Relaxed structures: La7Pt28Al20Sn

A second Sn atom was put on Al sites at different distances from the first, in Sn-doped LaPt4Al3. All runs used one cell of 56 atoms, in which the atoms and the lattice relaxed.

La7Pt28Al20Sn (R-3), relaxed in r2SCAN:
{"group": "R-3", "cell": {"a": 11.332, "c": 27.016}, "sites": [["Al", "6c", 0, 0, 0.2623], ["Al", "18f", 0.0462, 0.8099, 0.6666], ["Al", "18f", 0.0483, 0.8079, 0.9272], ["Al", "18f", 0.0488, 0.8107, 0.4048], ["La", "3b", 0, 0, 0.5], ["La", "18f", 0.0478, 0.8091, 0.1672], ["Pt", "6c", 0, 0, 0.097], ["Pt", "6c", 0, 0, 0.3633], ["Pt", "18f", 0.0469, 0.8096, 0.7595], ["Pt", "18f", 0.0477, 0.81, 0.5736], ["Pt", "18f", 0.0477, 0.81, 0.3036], ["Pt", "18f", 0.0494, 0.8041, 0.0301], ["Sn", "3a", 0, 0, 0]]}

La7Pt28Al20Sn (R-3), relaxed in PBEsol:
{"group": "R-3", "cell": {"a": 11.313, "c": 26.601}, "sites": [["Al", "6c", 0, 0, 0.2609], ["Al", "18f", 0.0461, 0.8099, 0.6666], ["Al", "18f", 0.0482, 0.8083, 0.926], ["Al", "18f", 0.0488, 0.8107, 0.4061], ["La", "3b", 0, 0, 0.5], ["La", "18f", 0.0478, 0.8088, 0.1672], ["Pt", "6c", 0, 0, 0.0982], ["Pt", "6c", 0, 0, 0.364], ["Pt", "18f", 0.0469, 0.8096, 0.7604], ["Pt", "18f", 0.0476, 0.8099, 0.303], ["Pt", "18f", 0.0478, 0.81, 0.5727], ["Pt", "18f", 0.0494, 0.804, 0.0308], ["Sn", "3a", 0, 0, 0]]}

La7Pt28Al19Sn2 (P1), close pair, relaxed in r2SCAN:
56
Lattice="-4.2971 -4.9688 -9.0196 6.4451 -1.2479 -9.0161 2.1486 -6.1937 9.0098" pbc="T T T"
Pt 2.147 -6.288 -14.351
Pt 2.157 -8.684 -12.717
Pt -0.056 -5.018 -12.708
Al 2.153 -6.232 -11.563
Pt -0.004 -7.453 -11.01
Pt 4.299 -7.457 -11
Pt 2.15 -3.729 -10.919
La 2.092 -8.725 -9.083
La 4.3 -4.906 -9.055
La -0.013 -4.967 -9.008
Pt 4.292 -10.082 -7.158
Pt -2.15 -6.215 -7.015
Pt 2.032 -6.135 -7.004
Pt 4.285 -2.513 -7.019
Sn 4.293 -7.444 -6.77
Al 2.108 -11.211 -6.473
Al -2.105 -3.751 -6.468
Al -0.034 -7.452 -6.431
Al 2.138 -3.696 -6.411
Al 6.441 -3.717 -6.429
Pt 2.056 -8.653 -5.271
Pt -0.004 -4.958 -5.312
Pt 4.292 -4.941 -5.27
Al -0.021 -9.927 -4.511
Sn 4.3 -9.918 -4.533
Al -2.143 -6.216 -4.497
Al 2.13 -6.185 -4.494
Al 6.455 -6.18 -4.502
Al 0.023 -2.484 -4.501
Al 4.292 -2.5 -4.503
Pt -0.025 -7.438 -3.695
Pt 4.292 -7.368 -3.681
Pt -2.083 -3.766 -3.694
Pt 2.141 -3.716 -3.683
Al -2.148 -8.682 -2.59
Al 2.131 -8.673 -2.554
Al 6.464 -8.663 -2.555
Al 0.005 -4.972 -2.574
Al 4.294 -4.952 -2.58
Al 2.141 -1.246 -2.579
Pt -0.002 -9.926 -2.004
Pt 2.145 -6.198 -1.991
Pt 6.448 -6.191 -2.001
Pt 0.003 -2.485 -1.991
La 0.056 -7.473 -0.065
La 4.295 -7.438 -0.002
La 2.16 -3.716 -0.002
La 0.003 -0.032 -0.026
Pt 2.15 -8.665 1.995
Pt 4.31 -4.955 1.993
Pt 0.117 -4.901 2.002
Al 2.195 -6.203 2.589
Pt 0.093 -7.397 3.746
Pt 4.297 -7.441 3.705
Pt 2.155 -3.715 3.698
Pt 2.167 -6.185 5.328

La7Pt28Al19Sn2 (P1), close pair, relaxed in PBEsol:
56
Lattice="-4.2908 -4.9612 -8.8771 6.4353 -1.2461 -8.8734 2.1453 -6.1833 8.867" pbc="T T T"
Pt 2.144 -6.28 -14.139
Pt 2.154 -8.671 -12.496
Pt -0.056 -5.009 -12.489
Al 2.15 -6.217 -11.346
Pt -0.004 -7.44 -10.811
Pt 4.293 -7.444 -10.792
Pt 2.146 -3.722 -10.721
La 2.085 -8.71 -8.932
La -0.016 -4.957 -8.866
La 4.294 -4.899 -8.903
Pt 4.287 -10.071 -7.089
Pt -2.148 -6.204 -6.925
Pt 2.028 -6.126 -6.924
Pt 4.28 -2.506 -6.932
Sn 4.286 -7.437 -6.694
Al 2.108 -11.187 -6.403
Al -0.035 -7.44 -6.362
Al -2.104 -3.742 -6.396
Al 6.431 -3.712 -6.36
Al 2.137 -3.691 -6.346
Pt 2.049 -8.638 -5.209
Pt -0.005 -4.951 -5.242
Pt 4.285 -4.933 -5.208
Sn 4.294 -9.901 -4.471
Al -0.023 -9.912 -4.438
Al -2.14 -6.206 -4.42
Al 2.128 -6.176 -4.429
Al 6.443 -6.171 -4.435
Al 0.024 -2.48 -4.43
Al 4.287 -2.495 -4.431
Pt -0.024 -7.427 -3.616
Pt 4.285 -7.356 -3.612
Pt -2.08 -3.758 -3.615
Pt 2.139 -3.711 -3.61
Al -2.146 -8.668 -2.506
Al 2.131 -8.662 -2.486
Al 6.45 -8.652 -2.488
Al 0.005 -4.965 -2.496
Al 4.287 -4.943 -2.509
Al 2.138 -1.245 -2.505
Pt -0.003 -9.911 -1.947
Pt 2.144 -6.189 -1.937
Pt 6.436 -6.183 -1.947
Pt 0.003 -2.482 -1.935
La 0.061 -7.46 -0.057
La 4.29 -7.424 -0.003
La 2.159 -3.709 -0.002
La 0.002 -0.04 -0.028
Pt 2.149 -8.652 1.938
Pt 0.117 -4.894 1.941
Pt 4.301 -4.947 1.937
Al 2.191 -6.192 2.513
Pt 4.292 -7.428 3.631
Pt 2.151 -3.708 3.627
Pt 0.096 -7.386 3.664
Pt 2.16 -6.176 5.26

La7Pt28Al19Sn2 (P-1), middle pair, relaxed in r2SCAN:
{"group": "P-1", "cell": {"a": 11.167, "b": 11.171, "c": 11.186, "alpha": 61.2, "beta": 61.06, "gamma": 61.02}, "sites": [["Al", "1c", 0, 0.5, 0], ["Al", "2i", 0.0263, 0.3817, 0.3097], ["Al", "2i", 0.1195, 0.1895, 0.9763], ["Al", "2i", 0.1434, 0.0718, 0.2843], ["Al", "2i", 0.1681, 0.9547, 0.5961], ["Al", "2i", 0.2601, 0.7631, 0.2572], ["Al", "2i", 0.3093, 0.5233, 0.8867], ["Al", "2i", 0.4005, 0.3276, 0.547], ["Al", "2i", 0.4273, 0.2112, 0.8622], ["Al", "2i", 0.4518, 0.0954, 0.1665], ["La", "1f", 0.5, 0, 0.5], ["La", "2i", 0.0715, 0.2846, 0.6439], ["La", "2i", 0.2141, 0.8581, 0.9291], ["La", "2i", 0.3562, 0.4278, 0.2128], ["Pt", "2i", 0.0496, 0.9791, 0.1922], ["Pt", "2i", 0.0605, 0.8567, 0.4916], ["Pt", "2i", 0.0725, 0.7223, 0.7974], ["Pt", "2i", 0.0916, 0.5928, 0.0938], ["Pt", "2i", 0.189, 0.5467, 0.4743], ["Pt", "2i", 0.2071, 0.4169, 0.7865], ["Pt", "2i", 0.2196, 0.2913, 0.0788], ["Pt", "2i", 0.2356, 0.1637, 0.3781], ["Pt", "2i", 0.3356, 0.1204, 0.7658], ["Pt", "2i", 0.3506, 0.994, 0.0647], ["Pt", "2i", 0.3656, 0.8682, 0.3555], ["Pt", "2i", 0.3825, 0.7391, 0.6688], ["Pt", "2i", 0.479, 0.6948, 0.0463], ["Pt", "2i", 0.494, 0.5717, 0.337], ["Sn", "2i", 0.2872, 0.6422, 0.5707]]}

La7Pt28Al19Sn2 (started in P-1), middle pair, relaxed in PBEsol:
56
Lattice="-4.3091 -4.9557 -8.9118 6.4279 -1.2248 -8.9025 2.1387 -6.1708 8.9062" pbc="T T T"
Pt 2.016 -6.244 -14.26
Pt -0.08 -4.996 -12.552
Pt 4.376 -4.873 -12.459
Al 2.103 -6.192 -11.326
Pt -0.035 -7.424 -10.863
Pt 4.275 -7.406 -10.743
Pt 2.138 -3.704 -10.742
La 2.103 -8.65 -8.909
La -0.017 -4.946 -8.909
La 4.279 -4.935 -8.875
Pt 4.257 -9.882 -7.07
Pt -2.174 -6.189 -7.075
Pt 4.251 -2.484 -6.972
Pt 2.124 -6.176 -6.95
Al -2.138 -3.701 -6.492
Al 2.085 -11.127 -6.447
Al -0.018 -7.411 -6.436
Al 4.269 -7.401 -6.429
Al 2.134 -3.709 -6.395
Al 6.399 -3.724 -6.438
Pt 2.065 -8.623 -5.286
Pt 0.045 -4.897 -5.265
Pt 4.269 -4.948 -5.27
Al -0.033 -9.896 -4.461
Sn 4.274 -9.897 -4.454
Sn -2.17 -6.166 -4.457
Al 6.42 -6.166 -4.451
Al 4.244 -2.493 -4.459
Al 2.137 -6.167 -4.45
Al 0.03 -2.443 -4.447
Pt 0.038 -7.44 -3.626
Pt 4.276 -7.347 -3.614
Pt 2.139 -3.704 -3.627
Pt 6.363 -3.726 -3.638
Al -2.165 -8.663 -2.482
Al 2.122 -8.652 -2.475
Al 6.441 -8.608 -2.463
Al 0.019 -4.936 -2.464
Al 4.271 -4.931 -2.507
Al 2.14 -1.228 -2.51
Pt -0.021 -9.888 -1.961
Pt 2.14 -6.177 -1.944
Pt 6.424 -6.151 -1.948
Pt 0.023 -2.452 -1.934
La 0.001 -7.413 -0.003
La 4.269 -7.398 0.013
La 2.143 -3.71 -0.012
Pt -0.012 -4.957 1.948
Pt 4.273 -4.931 1.944
Pt 2.139 -8.639 1.951
Al 2.141 -6.177 2.507
Pt 0.05 -7.381 3.639
Pt 4.273 -7.403 3.628
Pt 2.137 -3.761 3.615
Pt 2.144 -6.159 5.27
La 2.134 -6.173 8.876

La7Pt28Al19Sn2 (P1), far pair, relaxed in r2SCAN:
56
Lattice="-4.2977 -4.9595 -9.0152 6.4449 -1.2402 -9.0142 2.1506 -6.2023 9.016" pbc="T T T"
Pt 2.151 -6.259 -14.28
Pt 2.15 -8.69 -12.715
Pt -0.071 -4.993 -12.698
Al 2.145 -6.228 -11.557
Pt -0.008 -7.444 -11.007
Pt 4.301 -7.445 -11.012
Pt 2.147 -3.721 -10.896
La 2.142 -8.679 -9.039
La 0.006 -4.956 -9.003
La 4.251 -5.001 -9.043
Pt 4.289 -9.936 -7.125
Pt 2.155 -6.195 -7.015
Pt -2.037 -6.137 -7.012
Pt 4.184 -2.419 -7.005
Sn 6.444 -3.727 -6.722
Al 2.118 -11.137 -6.46
Al 4.269 -7.443 -6.458
Al -2.125 -3.695 -6.464
Al 0.021 -7.439 -6.423
Al 2.125 -3.735 -6.412
Pt 2.086 -8.648 -5.313
Pt 0.012 -4.959 -5.308
Pt 4.273 -4.97 -5.27
Al -0.016 -9.926 -4.505
Sn 4.299 -9.92 -4.499
Al -2.131 -6.213 -4.499
Al 2.135 -6.186 -4.499
Al 6.455 -6.192 -4.502
Al 0.021 -2.478 -4.488
Al 4.282 -2.499 -4.495
Pt 0.006 -7.438 -3.689
Pt 4.292 -7.377 -3.675
Pt -2.073 -3.742 -3.685
Pt 2.135 -3.72 -3.685
Al -2.149 -8.677 -2.589
Al 0.009 -4.968 -2.572
Al 4.305 -4.951 -2.576
Al 2.135 -1.245 -2.573
Al 2.128 -8.672 -2.54
Al 6.469 -8.671 -2.533
Pt -0.009 -9.921 -1.996
Pt 2.151 -6.196 -1.987
Pt 6.452 -6.195 -1.999
Pt 0.005 -2.484 -1.973
La -2.148 -11.106 -0.061
La 0.006 -7.45 -0.017
La 4.287 -7.429 0.013
La 2.202 -3.748 -0.046
Pt 2.163 -8.679 2.011
Pt 0.001 -5.09 1.998
Pt 4.285 -4.943 1.992
Al 2.184 -6.211 2.59
Pt 0.065 -7.415 3.698
Pt 4.292 -7.44 3.705
Pt 2.171 -3.732 3.739
Pt 2.158 -6.211 5.32

La7Pt28Al19Sn2 (P1), far pair, relaxed in PBEsol:
56
Lattice="-4.2903 -4.9515 -8.8742 6.4356 -1.2383 -8.874 2.1467 -6.1929 8.8753" pbc="T T T"
Pt 2.148 -6.249 -14.076
Pt 2.148 -8.676 -12.503
Pt -0.069 -4.986 -12.478
Al 2.143 -6.214 -11.349
Pt -0.006 -7.432 -10.813
Pt 4.294 -7.433 -10.818
Pt 2.144 -3.715 -10.698
La 2.138 -8.664 -8.9
La 4.244 -4.995 -8.897
La 0.007 -4.947 -8.862
Pt 4.285 -9.917 -7.051
Pt 2.15 -6.187 -6.93
Pt -2.033 -6.126 -6.932
Pt 4.177 -2.414 -6.926
Sn 6.435 -3.722 -6.65
Al 2.122 -11.118 -6.391
Al 0.019 -7.428 -6.357
Al 4.263 -7.434 -6.39
Al -2.125 -3.687 -6.394
Al 2.123 -3.73 -6.348
Pt 2.081 -8.634 -5.245
Pt 4.266 -4.964 -5.206
Pt 0.011 -4.949 -5.239
Al -0.015 -9.911 -4.433
Sn 4.293 -9.903 -4.433
Al -2.129 -6.203 -4.433
Al 2.131 -6.177 -4.429
Al 6.445 -6.181 -4.438
Al 0.022 -2.474 -4.414
Al 4.278 -2.496 -4.431
Pt 0.006 -7.426 -3.614
Pt 4.286 -7.364 -3.6
Pt -2.07 -3.737 -3.607
Pt 2.133 -3.714 -3.609
Al -2.145 -8.663 -2.514
Al 2.129 -8.661 -2.469
Al 6.455 -8.66 -2.46
Al 0.01 -4.96 -2.495
Al 4.299 -4.943 -2.505
Al 2.131 -1.244 -2.496
Pt -0.008 -9.906 -1.939
Pt 2.149 -6.187 -1.932
Pt 6.441 -6.185 -1.947
Pt 0.004 -2.48 -1.91
La -2.146 -11.091 -0.055
La 0.009 -7.44 -0.018
La 4.28 -7.414 0.013
La 2.2 -3.743 -0.039
Pt 0.002 -5.085 1.937
Pt 4.281 -4.937 1.937
Pt 2.16 -8.665 1.957
Al 2.182 -6.2 2.517
Pt 0.069 -7.403 3.627
Pt 4.286 -7.429 3.635
Pt 2.168 -3.727 3.664
Pt 2.154 -6.201 5.257
